Relaxed structures: MoS2 on PbFI

In the stack, the two sheets are strained by up to about 3% to share a cell.

The stack (F12I12Mo12Pb12S24), relaxed in r2SCAN+rVV10:
72
Lattice="9.4275 0 0 3.4504 11.1016 0 0 0 26.8348" pbc="T T F"
I 4.714 0 7
I 8.431 1.85 7
I 2.721 3.701 7
I 6.439 5.551 7
I 10.157 7.401 7
I 4.446 9.251 7
Pb 1.859 0.926 8.611
Pb 5.576 2.775 8.611
Pb 9.294 4.626 8.612
Pb 3.584 6.476 8.612
Pb 7.302 8.326 8.611
Pb 11.019 10.176 8.612
F 0 0 10.065
F 6.571 0.926 10.06
F 3.72 1.85 10.064
F 0.862 2.775 10.06
F 7.433 3.701 10.065
F 4.583 4.625 10.06
F 1.725 5.551 10.064
F 8.295 6.477 10.06
F 5.445 7.401 10.065
F 2.588 8.326 10.061
F 9.158 9.252 10.064
F 6.307 10.176 10.06
Pb 4.714 -0.001 11.513
Pb 8.431 1.85 11.513
Pb 2.722 3.701 11.514
Pb 6.438 5.55 11.513
Pb 10.156 7.401 11.513
Pb 4.447 9.252 11.512
I 1.859 0.926 13.127
I 5.573 2.778 13.125
I 9.299 4.625 13.121
I 3.584 6.471 13.123
I 7.304 8.331 13.12
I 11.014 10.175 13.116
S 3.508 2.018 16.719
S 6.653 2.016 16.725
S 9.79 2.019 16.72
S 2.013 4.793 16.718
S 5.155 4.794 16.72
S 8.292 4.794 16.729
S 3.662 7.573 16.727
S 6.8 7.564 16.732
S 9.946 7.568 16.714
S 5.308 10.341 16.721
S 8.451 10.345 16.716
S 11.597 10.345 16.734
Mo 0.306 0.175 18.281
Mo 3.447 0.174 18.277
Mo 6.589 0.174 18.28
Mo 1.953 2.95 18.277
Mo 5.096 2.949 18.277
Mo 8.238 2.949 18.281
Mo 3.601 5.725 18.277
Mo 6.742 5.724 18.284
Mo 9.885 5.725 18.277
Mo 5.249 8.501 18.283
Mo 8.391 8.5 18.276
Mo 11.534 8.5 18.281
S 3.506 2.02 19.833
S 6.65 2.018 19.835
S 9.792 2.019 19.835
S 2.012 4.794 19.833
S 5.154 4.793 19.835
S 8.298 4.794 19.837
S 3.661 7.568 19.836
S 6.804 7.57 19.838
S 9.944 7.57 19.832
S 5.31 10.345 19.835
S 8.45 10.345 19.833
S 11.594 10.345 19.838
